Relaxed structures from a DFT study of a vacancy of B in BAs (F-43m)

They can include metastable forms and reference structures, such as a clean host or a free molecule. Learned potentials proposed many of the starting structures, and made any amorphous part.

A periodic cell (As128B127, net moment 1 μB), relaxed in r2SCAN:
255
Lattice="-9.5691 9.5691 9.5691 9.5691 -9.5691 9.5691 9.5691 9.5691 -9.5691" pbc="T T T"
As 8.373 8.372 -8.373
B 9.569 7.176 -7.177
B 7.177 9.568 -7.177
As 8.373 5.98 -5.981
As 5.982 8.374 -5.979
B 4.784 4.784 -4.784
B 9.568 4.784 -4.785
B 7.177 7.176 -4.784
B 4.784 9.568 -4.784
As 8.373 3.587 -3.588
As 13.157 3.588 -3.589
As 5.98 5.98 -3.588
As 10.765 5.98 -3.589
As 3.588 8.372 -3.588
As 8.373 8.373 -3.588
As 5.98 10.765 -3.588
As 3.588 13.157 -3.588
B 4.783 2.392 -2.392
B 9.569 2.39 -2.392
B 14.357 2.396 -2.394
B 2.391 4.785 -2.392
B 7.176 4.784 -2.392
B 11.961 4.784 -2.392
B 4.784 7.176 -2.392
B 9.569 7.177 -2.392
B 7.176 9.569 -2.392
B 4.782 11.959 -2.393
B 2.392 14.354 -2.392
As 3.588 1.196 -1.197
As 13.161 1.201 -1.193
As 1.195 3.588 -1.196
As 5.98 3.588 -1.196
As 10.764 3.588 -1.197
As 3.588 5.981 -1.196
As 8.372 5.98 -1.196
As 1.195 8.373 -1.196
As 5.98 8.373 -1.196
As 3.587 10.764 -1.196
As 1.195 13.157 -1.196
As 5.979 13.157 -1.195
B -0.001 -0.001 -0.001
B 9.568 0 0
B 14.353 -0.001 -0.001
B 2.391 2.392 0
B 7.177 2.392 -0.001
B 11.96 2.392 -0.001
B 0 4.784 0
B 4.784 4.785 0
B 9.569 4.784 0
B 2.391 7.176 0
B 7.176 7.177 0
B -0.001 9.569 0
B 4.784 9.569 -0.001
B 2.392 11.961 -0.001
B 0 14.354 -0.001
As 3.588 -1.197 1.196
As 13.161 -1.193 1.2
As 1.196 1.195 1.195
As 5.981 1.195 1.195
As 10.768 1.2 1.2
As 15.55 1.197 1.197
As -1.196 3.588 1.196
As 3.588 3.588 1.196
As 8.372 3.588 1.196
As 13.158 3.59 1.197
As 1.195 5.981 1.197
As 5.98 5.98 1.196
As 10.764 5.981 1.196
As -1.196 8.372 1.197
As 3.588 8.372 1.196
As 8.372 8.373 1.196
As 1.195 10.765 1.196
As 5.98 10.765 1.196
As -1.198 13.157 1.196
As 3.588 13.157 1.196
As 1.196 15.55 1.196
B 4.783 -2.392 2.392
B 14.356 -2.394 2.395
B 2.391 0 2.392
B 7.177 -0.001 2.391
B 11.96 -0.001 2.392
B -0.001 2.39 2.39
B 4.784 2.392 2.392
B 9.567 2.396 2.396
B 14.353 2.392 2.392
B -2.392 4.785 2.392
B 2.39 4.785 2.394
B 7.176 4.785 2.393
B 11.96 4.785 2.392
B -0.001 7.176 2.394
B 4.784 7.177 2.391
B 9.568 7.177 2.392
B -2.392 9.567 2.394
B 2.39 9.568 2.392
B 7.176 9.569 2.392
B 0 11.962 2.391
B 4.784 11.961 2.392
B -2.392 14.353 2.393
B 2.392 14.354 2.392
As 3.587 -3.589 3.588
As 8.373 -3.588 3.587
As 13.157 -3.589 3.588
As 1.195 -1.196 3.588
As 5.98 -1.197 3.587
As 10.764 -1.197 3.588
As -1.196 1.196 3.588
As 3.588 1.196 3.588
As 8.372 1.196 3.588
As 13.158 1.197 3.589
As -3.588 3.59 3.59
As 1.196 3.588 3.588
As 5.979 3.588 3.588
As 10.766 3.59 3.59
As -1.196 5.981 3.591
As 3.586 5.979 3.589
As 8.372 5.981 3.589
As -3.589 8.374 3.588
As 1.194 8.372 3.591
As 5.979 8.373 3.588
As -1.198 10.763 3.589
As 3.586 10.764 3.589
As -3.589 13.157 3.588
As 1.195 13.157 3.588
B 4.784 -4.784 4.784
B 9.568 -4.785 4.784
B 2.391 -2.392 4.785
B 7.176 -2.393 4.784
B 11.961 -2.392 4.784
B 0 0 4.784
B 4.784 0 4.785
B 9.569 0 4.784
B -2.392 2.392 4.785
B 2.39 2.394 4.785
B 7.176 2.392 4.785
B 11.96 2.392 4.785
B -4.785 4.785 4.785
B 0.003 4.789 4.789
B 4.781 4.786 4.786
B 9.568 4.786 4.786
B -2.388 7.18 4.79
B 2.383 7.174 4.792
B 7.176 7.177 4.785
B -4.783 9.567 4.785
B -0.003 9.56 4.791
B 4.783 9.568 4.785
B -2.392 11.958 4.786
B 2.391 11.961 4.785
As 8.373 -5.981 5.98
As 13.157 -5.981 5.98
As 5.98 -3.588 5.98
As 10.765 -3.589 5.98
As 3.588 -1.196 5.981
As 8.372 -1.196 5.98
As 1.195 1.197 5.981
As 5.98 1.196 5.98
As 10.764 1.196 5.981
As -1.196 3.591 5.981
As 3.586 3.589 5.979
As 8.372 3.589 5.981
As -3.586 5.981 5.981
As 1.179 5.99 5.991
As 5.979 5.981 5.981
As 10.765 5.981 5.981
As -5.981 8.372 5.981
As -1.187 8.357 5.991
As 3.585 8.371 5.981
As 8.372 8.373 5.981
As -3.588 10.763 5.979
As 1.194 10.763 5.981
As 5.98 10.765 5.98
B 9.569 -7.177 7.176
B 7.177 -4.783 7.176
B 4.784 -2.392 7.176
B 9.569 -2.392 7.177
B 2.392 0 7.176
B 7.177 -0.001 7.177
B 11.96 -0.001 7.176
B -0.001 2.394 7.176
B 4.784 2.391 7.177
B 9.568 2.392 7.177
B -2.388 4.789 7.18
B 2.383 4.791 7.174
B 7.176 4.785 7.177
B -4.783 7.176 7.176
B 4.782 7.177 7.177
B 9.568 7.177 7.177
B -7.177 9.569 7.176
B -2.386 9.56 7.174
B 2.392 9.569 7.176
B 7.176 9.569 7.177
As 8.373 -8.373 8.372
As 5.982 -5.979 8.374
As 3.588 -3.588 8.372
As 8.373 -3.588 8.373
As 1.195 -1.196 8.373
As 5.98 -1.196 8.373
As -1.196 1.197 8.372
As 3.588 1.196 8.373
As 8.372 1.196 8.373
As 1.194 3.591 8.372
As 5.979 3.588 8.373
As -5.981 5.981 8.372
As -1.187 5.99 8.356
As 3.585 5.981 8.371
As 8.372 5.981 8.373
As -8.373 8.373 8.373
As -3.586 8.372 8.372
As 1.216 8.394 8.393
As 5.98 8.372 8.372
As -1.196 10.763 8.371
B 7.177 -7.177 9.568
B 4.784 -4.784 9.568
B 2.391 -2.393 9.568
B 7.176 -2.392 9.569
B -0.001 0 9.569
B 4.784 -0.001 9.569
B -2.392 2.394 9.567
B 2.39 2.392 9.568
B 7.176 2.392 9.569
B -4.783 4.785 9.567
B -0.004 4.791 9.56
B 4.783 4.785 9.568
B -7.177 7.176 9.569
B -2.386 7.174 9.56
B 2.391 7.176 9.568
B 7.176 7.177 9.569
B -4.785 9.568 9.568
As 5.98 -3.588 10.766
As 3.587 -1.196 10.764
As 1.195 1.196 10.765
As 5.98 1.196 10.765
As -1.198 3.589 10.763
As 3.586 3.589 10.764
As -3.588 5.979 10.763
As 1.194 5.981 10.762
As 5.98 5.98 10.765
As -1.196 8.371 10.762
B 4.782 -2.393 11.96
B 2.392 -0.001 11.961
B 0 2.391 11.962
B 4.784 2.392 11.961
B -2.392 4.786 11.958
B 2.391 4.785 11.961
B 0 7.177 11.959
As 3.588 -3.588 13.157
As 1.195 -1.196 13.157
As -1.198 1.196 13.157
As 3.588 1.196 13.157
As -3.589 3.588 13.157
As 1.195 3.588 13.157
B 2.392 -2.392 14.354
B 0 0 14.354
B -2.392 2.393 14.353
B 2.392 2.392 14.354
As 1.195 1.196 15.55

A periodic cell (As128B127, net moment 1 μB), relaxed in HSE06:
255
Lattice="-9.5425 9.5425 9.5425 9.5425 -9.5425 9.5425 9.5425 9.5425 -9.5425" pbc="T T T"
As 8.349 8.349 -8.35
B 9.542 7.156 -7.157
B 7.157 9.542 -7.157
As 8.349 5.964 -5.964
As 5.965 8.35 -5.962
B 4.771 4.77 -4.77
B 9.542 4.77 -4.771
B 7.157 7.156 -4.77
B 4.771 9.542 -4.77
As 3.578 3.578 -3.579
As 8.349 3.577 -3.578
As 13.121 3.579 -3.579
As 5.964 5.964 -3.578
As 10.735 5.963 -3.578
As 3.578 8.349 -3.578
As 8.349 8.35 -3.578
As 5.963 10.735 -3.578
As 3.578 13.121 -3.578
B 4.771 2.385 -2.385
B 9.542 2.384 -2.385
B 14.317 2.39 -2.388
B 2.385 4.771 -2.385
B 7.156 4.77 -2.385
B 11.928 4.771 -2.386
B 4.771 7.156 -2.385
B 9.542 7.157 -2.385
B 2.384 9.542 -2.386
B 7.156 9.542 -2.385
B 4.769 11.927 -2.386
B 2.385 14.314 -2.385
As 3.578 1.193 -1.193
As 13.126 1.198 -1.189
As 1.192 3.578 -1.193
As 5.963 3.578 -1.193
As 10.734 3.578 -1.193
As 3.578 5.964 -1.193
As 8.349 5.963 -1.193
As 1.192 8.349 -1.192
As 5.963 8.349 -1.193
As 3.577 10.734 -1.192
As 1.192 13.121 -1.193
B -0.001 -0.001 0
B 4.77 -0.001 -0.001
B 9.537 0.003 0.003
B 14.314 -0.001 0
B 2.385 2.386 0
B 7.157 2.385 0
B 11.927 2.386 0
B 0 4.771 0
B 4.77 4.771 0
B 9.542 4.771 0
B 2.385 7.157 0
B 7.156 7.157 0
B -0.001 9.542 0
B 4.771 9.542 0
B 2.385 11.928 0
B 0 14.314 0
As 3.578 -1.193 1.193
As 13.126 -1.189 1.198
As 1.193 1.192 1.192
As 5.964 1.192 1.192
As 10.738 1.198 1.198
As 15.507 1.194 1.194
As -1.193 3.578 1.193
As 3.577 3.578 1.193
As 8.348 3.579 1.193
As 13.121 3.58 1.194
As 1.191 5.964 1.194
As 5.963 5.963 1.193
As 10.734 5.964 1.193
As -1.193 8.349 1.194
As 3.578 8.35 1.193
As 8.349 8.35 1.193
As 1.192 10.735 1.193
As 5.963 10.736 1.193
As -1.194 13.12 1.193
As 3.578 13.121 1.192
As 1.192 15.506 1.193
B 4.771 -2.385 2.385
B 9.542 -2.385 2.384
B 14.317 -2.388 2.39
B 2.385 0 2.386
B 7.157 0 2.385
B 11.927 -0.001 2.386
B -0.001 2.384 2.384
B 4.77 2.386 2.386
B 9.54 2.389 2.39
B 14.313 2.386 2.386
B -2.386 4.772 2.385
B 2.383 4.772 2.388
B 7.155 4.772 2.386
B 11.927 4.772 2.386
B -0.001 7.156 2.387
B 4.77 7.157 2.386
B 9.541 7.157 2.386
B -2.385 9.54 2.388
B 2.384 9.542 2.386
B 7.156 9.543 2.385
B 0 11.928 2.386
B 4.771 11.928 2.385
B -2.386 14.313 2.386
B 2.385 14.314 2.385
As 3.578 -3.579 3.578
As 8.349 -3.578 3.577
As 13.121 -3.579 3.579
As 1.192 -1.193 3.579
As 5.963 -1.193 3.578
As 10.734 -1.193 3.579
As -1.193 1.193 3.578
As 3.577 1.193 3.579
As 8.348 1.193 3.579
As 13.121 1.194 3.58
As -3.578 3.579 3.579
As 1.192 3.578 3.579
As 5.962 3.579 3.579
As 10.735 3.58 3.581
As -1.194 5.964 3.58
As 3.575 5.963 3.581
As 8.349 5.964 3.579
As -3.579 8.35 3.579
As 1.191 8.349 3.58
As 5.963 8.35 3.578
As -1.195 10.732 3.581
As 3.577 10.734 3.579
As -3.579 13.12 3.579
As 1.192 13.12 3.578
B 4.771 -4.771 4.77
B 9.542 -4.771 4.771
B 2.385 -2.385 4.771
B 7.156 -2.386 4.771
B 11.928 -2.386 4.771
B 0 0 4.771
B 4.77 0 4.771
B 9.542 0 4.771
B -2.386 2.385 4.772
B 2.383 2.388 4.772
B 7.155 2.386 4.772
B 11.927 2.386 4.772
B -4.772 4.772 4.772
B -0.001 4.775 4.775
B 4.767 4.773 4.773
B 9.541 4.772 4.773
B -2.383 7.156 4.775
B 2.376 7.157 4.778
B 7.155 7.157 4.772
B -4.77 9.541 4.772
B 0 9.533 4.778
B 4.77 9.542 4.772
B -2.385 11.925 4.773
B 2.385 11.928 4.772
As 8.349 -5.964 5.964
As 5.964 -3.578 5.964
As 10.735 -3.579 5.964
As 3.578 -1.193 5.964
As 8.349 -1.193 5.964
As 1.191 1.193 5.965
As 5.963 1.193 5.964
As 10.734 1.193 5.965
As -1.194 3.58 5.964
As 3.575 3.58 5.963
As 8.349 3.579 5.965
As -3.578 5.964 5.964
As 1.175 5.972 5.972
As 5.962 5.964 5.965
As 10.735 5.964 5.965
As -5.964 8.349 5.965
As -1.186 8.332 5.972
As 3.576 8.348 5.964
As 8.348 8.35 5.964
As -3.577 10.732 5.963
As 1.191 10.734 5.964
As 5.964 10.736 5.964
B 9.542 -7.157 7.157
B 7.158 -4.77 7.156
B 4.771 -2.385 7.157
B 9.542 -2.386 7.157
B 2.385 0 7.157
B 7.156 0 7.157
B -0.001 2.387 7.157
B 4.77 2.385 7.158
B 9.541 2.386 7.157
B -2.383 4.775 7.157
B 2.376 4.778 7.157
B 7.155 4.771 7.157
B -4.77 7.156 7.157
B 4.769 7.157 7.157
B 9.542 7.157 7.157
B -7.157 9.542 7.157
B -2.38 9.533 7.158
B 2.388 9.546 7.153
B 7.156 9.543 7.157
As 8.349 -8.35 8.349
As 3.578 -3.578 8.349
As 1.192 -1.192 8.35
As 5.963 -1.193 8.35
As -1.193 1.193 8.349
As 3.578 1.193 8.35
As 8.349 1.193 8.35
As 1.191 3.58 8.349
As 5.963 3.578 8.35
As -5.964 5.964 8.349
As -1.186 5.972 8.332
As 3.576 5.964 8.348
As 8.348 5.964 8.35
As -8.35 8.349 8.35
As -3.577 8.349 8.349
As 5.963 8.349 8.349
As -1.194 10.734 8.348
As 5.965 -5.962 8.351
As 8.349 -3.578 8.35
As -3.579 3.578 8.35
As 1.226 8.384 8.383
B 7.157 -7.157 9.542
B 4.771 -4.771 9.542
B 2.384 -2.386 9.542
B 7.156 -2.385 9.543
B -0.001 0 9.543
B 4.771 0 9.543
B -2.385 2.388 9.541
B 2.384 2.385 9.542
B 7.156 2.385 9.543
B -4.77 4.772 9.541
B 0 4.778 9.533
B 4.77 4.772 9.542
B -7.157 7.156 9.543
B -2.38 7.157 9.533
B 2.388 7.152 9.546
B 7.156 7.157 9.543
As 5.963 -3.578 10.736
As 3.577 -1.192 10.735
As 1.192 1.193 10.735
As 5.964 1.192 10.736
As -1.195 3.58 10.732
As 3.577 3.579 10.735
As -3.577 5.963 10.732
As 1.19 5.964 10.734
As 5.964 5.963 10.736
As -1.194 8.348 10.734
B 4.769 -2.386 11.927
B 2.385 0 11.928
B 0 2.385 11.928
B 4.771 2.385 11.929
B -2.385 4.773 11.925
B 2.385 4.772 11.928
As 3.578 -3.578 13.121
As 1.192 -1.193 13.121
As -1.194 1.193 13.121
As 3.578 1.192 13.121
As -3.579 3.579 13.12
As 1.192 3.578 13.12
B 2.385 -2.385 14.314
B 0 0 14.314
B -2.386 2.386 14.313
B 2.385 2.385 14.314
As 1.192 1.193 15.507

A periodic cell (As128B127, net moment 3 μB), relaxed in HSE06:
255
Lattice="-9.5425 9.5425 9.5425 9.5425 -9.5425 9.5425 9.5425 9.5425 -9.5425" pbc="T T T"
As 8.349 8.349 -8.35
B 9.542 7.157 -7.157
B 7.156 9.542 -7.157
As 8.349 5.964 -5.964
As 5.964 8.35 -5.963
B 4.771 4.771 -4.771
B 9.542 4.771 -4.771
B 7.157 7.156 -4.771
B 4.77 9.542 -4.771
As 3.577 3.579 -3.579
As 8.35 3.578 -3.578
As 13.121 3.578 -3.578
As 5.964 5.964 -3.578
As 10.735 5.964 -3.578
As 3.578 8.349 -3.578
As 8.349 8.35 -3.578
As 5.963 10.735 -3.578
As 3.578 13.121 -3.578
B 4.769 2.387 -2.384
B 9.542 2.384 -2.385
B 14.314 2.387 -2.386
B 2.385 4.772 -2.385
B 7.156 4.771 -2.385
B 11.927 4.771 -2.385
B 4.771 7.157 -2.385
B 9.542 7.157 -2.385
B 2.385 9.542 -2.386
B 7.156 9.543 -2.385
B 4.769 11.927 -2.386
B 2.385 14.314 -2.385
As 3.578 1.193 -1.192
As 8.349 1.191 -1.193
As 13.12 1.193 -1.191
As 1.192 3.579 -1.192
As 5.963 3.578 -1.192
As 10.734 3.578 -1.193
As 3.578 5.964 -1.192
As 8.349 5.964 -1.193
As 1.192 8.35 -1.192
As 5.964 8.35 -1.193
As 3.577 10.735 -1.192
As 1.192 13.121 -1.193
B -0.001 0 0
B 4.77 0 0
B 2.385 2.386 0
B 7.157 2.386 0
B 11.926 2.384 -0.001
B -0.001 4.771 0.001
B 4.77 4.772 0
B 9.542 4.771 0
B 2.385 7.157 0.001
B 7.157 7.157 0
B -0.001 9.543 0
B 4.771 9.543 0
B 2.385 11.928 0
B 0 14.314 0
As 3.578 -1.193 1.193
As 8.349 -1.193 1.192
As 13.12 -1.191 1.193
As 1.193 1.192 1.193
As 5.964 1.192 1.192
As 10.736 1.193 1.193
As 15.506 1.193 1.193
As -1.193 3.578 1.193
As 3.578 3.579 1.193
As 8.349 3.578 1.193
As 13.12 3.578 1.193
As 1.192 5.965 1.194
As 5.964 5.963 1.193
As 10.735 5.964 1.193
As -1.193 8.349 1.193
As 3.578 8.35 1.193
As 8.349 8.35 1.193
As 1.192 10.735 1.193
As 5.964 10.736 1.193
As -1.194 13.121 1.193
As 3.578 13.121 1.193
As 1.192 15.507 1.193
B 4.769 -2.385 2.387
B 9.542 -2.386 2.384
B 14.314 -2.387 2.387
B 2.385 0 2.386
B 7.157 -0.001 2.386
B 11.926 -0.001 2.384
B -0.002 2.384 2.385
B 4.77 2.386 2.386
B 9.541 2.387 2.387
B 14.313 2.385 2.386
B -2.386 4.772 2.386
B 2.384 4.772 2.388
B 7.156 4.772 2.386
B 11.927 4.771 2.386
B -0.001 7.157 2.387
B 4.772 7.158 2.385
B 9.542 7.157 2.386
B -2.385 9.541 2.387
B 2.385 9.542 2.386
B 7.157 9.543 2.386
B 0.001 11.929 2.385
B 4.771 11.928 2.386
B -2.386 14.313 2.386
B 2.385 14.314 2.386
As 3.577 -3.579 3.579
As 8.35 -3.578 3.578
As 13.12 -3.579 3.579
As 1.192 -1.193 3.579
As 5.963 -1.193 3.579
As 10.734 -1.193 3.578
As -1.194 1.193 3.579
As 3.578 1.193 3.579
As 8.349 1.193 3.579
As 13.12 1.193 3.578
As -3.578 3.579 3.579
As 1.194 3.578 3.579
As 5.963 3.579 3.579
As 10.735 3.579 3.579
As -1.193 5.964 3.58
As 3.578 5.962 3.579
As 8.349 5.964 3.579
As 1.192 8.349 3.58
As 5.963 8.35 3.579
As -3.579 8.351 3.579
As -1.195 10.735 3.578
As 3.577 10.735 3.579
As -3.579 13.121 3.579
As 1.192 13.121 3.578
B 4.771 -4.771 4.771
B 9.542 -4.771 4.771
B 2.385 -2.385 4.772
B 7.156 -2.386 4.771
B 11.927 -2.386 4.771
B -0.001 0 4.772
B 4.77 0 4.772
B 9.542 0 4.771
B -2.386 2.385 4.772
B 2.384 2.387 4.773
B 7.156 2.386 4.772
B 11.927 2.385 4.771
B -4.772 4.772 4.772
B -0.002 4.775 4.775
B 4.769 4.772 4.773
B 9.542 4.772 4.772
B -2.382 7.155 4.775
B 2.381 7.159 4.775
B 7.156 7.157 4.771
B -4.77 9.541 4.773
B 0.001 9.539 4.775
B 4.771 9.542 4.772
B -2.385 11.926 4.773
B 2.385 11.928 4.772
As 8.349 -5.964 5.964
As 5.964 -3.578 5.964
As 10.735 -3.578 5.964
As 3.578 -1.193 5.964
As 8.349 -1.193 5.964
As 1.192 1.193 5.965
As 5.964 1.192 5.964
As 10.734 1.193 5.964
As -1.193 3.58 5.965
As 3.578 3.579 5.963
As 8.349 3.579 5.964
As -3.578 5.964 5.965
As 1.194 5.963 5.963
As 5.963 5.965 5.965
As 10.735 5.964 5.964
As -5.964 8.349 5.965
As 3.577 8.349 5.965
As 8.349 8.35 5.964
As -1.194 8.35 5.963
As -3.579 10.735 5.963
As 1.192 10.734 5.965
As 5.963 10.735 5.964
B 9.542 -7.157 7.157
B 7.157 -4.771 7.157
B 4.771 -2.386 7.157
B 9.542 -2.386 7.157
B 2.385 0 7.157
B 7.157 0 7.158
B -0.001 2.387 7.157
B 4.772 2.385 7.158
B 9.542 2.386 7.157
B -2.383 4.775 7.155
B 2.381 4.775 7.159
B 7.156 4.771 7.157
B -4.77 7.157 7.157
B 4.769 7.157 7.157
B 9.542 7.157 7.157
B -7.157 9.543 7.157
B -2.382 9.539 7.159
B 2.381 9.539 7.155
B 7.156 9.542 7.157
As 8.349 -8.35 8.35
As 3.578 -3.579 8.35
As 1.192 -1.192 8.35
As 5.964 -1.193 8.35
As -1.193 1.193 8.349
As 3.578 1.193 8.35
As 8.349 1.193 8.35
As 1.192 3.58 8.349
As -5.964 5.965 8.349
As 3.577 5.964 8.35
As 8.349 5.964 8.35
As -8.35 8.35 8.35
As -3.578 8.349 8.35
As 5.963 8.349 8.349
As 5.964 -5.964 8.351
As 8.349 -3.578 8.35
As -3.579 3.578 8.351
As 5.963 3.578 8.35
As -1.195 5.962 8.352
As 1.194 8.351 8.351
B 7.156 -7.157 9.542
B 4.77 -4.772 9.542
B 2.385 -2.386 9.542
B 7.156 -2.386 9.543
B -0.001 0 9.543
B 4.771 0 9.543
B -2.385 2.387 9.541
B 2.385 2.386 9.542
B 7.157 2.385 9.543
B -4.77 4.773 9.541
B 0.001 4.775 9.539
B 4.771 4.772 9.542
B -7.157 7.157 9.543
B -2.383 7.159 9.539
B 2.381 7.155 9.539
B 7.156 7.157 9.543
B -0.002 9.539 9.539
B 4.769 9.541 9.541
As 5.963 -3.579 10.736
As 3.577 -1.192 10.735
As 1.192 1.193 10.736
As 5.964 1.193 10.736
As -1.195 3.578 10.736
As 3.577 3.579 10.735
As -3.579 5.962 10.736
As 1.192 5.965 10.734
As 5.963 5.964 10.736
B 4.77 -2.387 11.927
B 2.385 0 11.929
B 0 2.384 11.929
B 4.771 2.385 11.929
B -2.385 4.772 11.927
B 2.385 4.772 11.928
As 3.578 -3.578 13.121
As 1.192 -1.193 13.121
As -1.194 1.192 13.122
As 3.578 1.193 13.121
As -3.579 3.578 13.121
As 1.192 3.578 13.121
B 2.385 -2.386 14.314
B 0 0 14.314
B -2.386 2.386 14.314
B 2.385 2.385 14.314
As 1.192 1.193 15.507
